Relaxed crystal structures

Hg3CrO6 (P3121), relaxed in r2SCAN:
{"group": "P3_121", "cell": {"a": 7.143, "c": 10.216}, "sites": [["Hg", "3a", 0.7079, 0, "1/3"], ["Hg", "6c", 0.1922, 0.5051, 0.3154], ["Cr", "3a", 0.2334, 0, "1/3"], ["O", "6c", 0.5242, 0.6744, 0.3785], ["O", "6c", 0.4318, 0.1256, 0.44], ["O", "6c", 0.0161, 0.8237, 0.4116]]}

Ag3IO6 (C2/m), relaxed in r2SCAN:
{"group": "C2/m", "cell": {"a": 9.078, "b": 6.421, "c": 4.868, "beta": 93.98}, "sites": [["I", "2a", 0, 0, 0], ["Ag", "2b", 0, 0.5, 0], ["Ag", "4f", 0.25, 0.25, 0.5], ["O", "4i", 0.1763, 0, 0.2398], ["O", "8j", 0.9203, 0.2195, 0.2071]]}

Hg3FeO6 (P-1), relaxed in r2SCAN:
{"group": "P-1", "cell": {"a": 7.015, "b": 7.125, "c": 7.215, "alpha": 73.08, "beta": 90.42, "gamma": 118.99}, "sites": [["Hg", "2i", 0.1474, 0.5115, 0.2399], ["Hg", "2i", 0.6323, 0.0111, 0.2326], ["Hg", "2i", 0.1301, 1.0091, 0.2518], ["Fe", "2i", 0.6565, 0.487, 0.2703], ["O", "2i", 0.9487, 0.1462, 0.3108], ["O", "2i", 0.3073, 0.8762, 0.17], ["O", "2i", 0.8293, 0.5958, 0.4154], ["O", "2i", 0.8007, 0.4699, 0.1027], ["O", "2i", 0.4619, 0.2287, 0.3963], ["O", "2i", 0.5584, 0.6509, 0.1647]]}

Tl3ReO6 (P-1), relaxed in r2SCAN:
{"group": "P-1", "cell": {"a": 6.367, "b": 6.733, "c": 10.455, "alpha": 81.16, "beta": 61.51, "gamma": 76.93}, "sites": [["Tl", "1a", 0, 0, 0], ["Tl", "1c", 0, 0.5, 0], ["Tl", "2i", 0.3857, 0.0943, 0.1904], ["Tl", "2i", 0.3276, 0.606, 0.2], ["Re", "2i", 0.7204, 0.2414, 0.3826], ["O", "2i", 0.2599, 0.1594, 0.9713], ["O", "2i", 0.7376, 0.3381, 1.0347], ["O", "2i", 0.8236, 0.0232, 0.2843], ["O", "2i", 0.8919, 0.4279, 0.2752], ["O", "2i", 0.7474, 0.1827, 0.5408], ["O", "2i", 0.4205, 0.3291, 0.4237]]}

Tl3IO6 (R3), relaxed in r2SCAN:
{"group": "R3", "cell": {"a": 5.61, "c": 20.52}, "sites": [["I", "3a", 0, 0, 0.165], ["Tl", "3a", 0, 0, 0.8325], ["Tl", "3a", 0, 0, 0.3756], ["Tl", "3a", 0, 0, 0.6204], ["O", "9b", 0.2844, 0.0169, 0.219], ["O", "9b", 0.2861, 0.2662, 0.1118]]}

AgBi3O6 (P21/c), relaxed in r2SCAN:
{"group": "P2_1/c", "cell": {"a": 5.778, "b": 6.48, "c": 10.216, "beta": 125.06}, "sites": [["Ag", "2a", 0, 0, 0], ["Bi", "4e", 0.2097, 0.0707, 0.7158], ["Bi", "2d", 0.5, 0, 0.5], ["O", "4e", 0.1652, 0.1584, 0.4933], ["O", "4e", 0.1957, 0.736, 0.8903], ["O", "4e", 0.3783, 0.1045, 0.2731]]}

AgBi3O6 (P21/c), relaxed in r2SCAN:
{"group": "P2_1/c", "cell": {"a": 5.797, "b": 6.406, "c": 9.644, "beta": 124.09}, "sites": [["Ag", "2a", 0, 0, 0], ["Bi", "4e", 0.2383, 0.0408, 0.7496], ["Bi", "2d", 0.5, 0, 0.5], ["O", "4e", 0.1275, 0.1439, 0.4476], ["O", "4e", 0.3038, 0.7947, 0.9279], ["O", "4e", 0.4166, 0.0681, 0.259]]}

Tl3TeO6 (R3), relaxed in r2SCAN:
{"group": "R3", "cell": {"a": 9.45, "c": 12.658}, "sites": [["Te", "3a", 0, 0, 0.02], ["Te", "3a", 0, 0, 0.4559], ["Tl", "9b", 0.0233, 0.2541, 0.2178], ["Tl", "9b", 0.9893, 0.7908, 0.7524], ["O", "9b", 0.0843, 0.1953, 0.3716], ["O", "9b", 0.9175, 0.8099, 0.5479], ["O", "9b", 0.1781, 0.1364, 0.125], ["O", "9b", 0.8109, 0.8526, 0.9435]]}

Hg3IrO6 (R-3), relaxed in r2SCAN:
{"group": "R-3", "cell": {"a": 9.846, "c": 10.774}, "sites": [["Ir", "3a", 0, 0, 0], ["Ir", "3b", 0, 0, 0.5], ["Hg", "18f", 0.0469, 0.2821, 0.196], ["O", "18f", 0.1254, 0.1772, 0.394], ["O", "18f", 0.1859, 0.1006, 0.1]]}

Hg3UO6 (R-3), relaxed in r2SCAN:
{"group": "R-3", "cell": {"a": 10.196, "c": 11.143}, "sites": [["U", "3a", 0, 0, 0], ["U", "3b", 0, 0, 0.5], ["Hg", "18f", 0.0392, 0.2825, 0.2009], ["O", "18f", 0.1395, 0.1861, 0.3904], ["O", "18f", 0.1951, 0.0991, 0.1051]]}
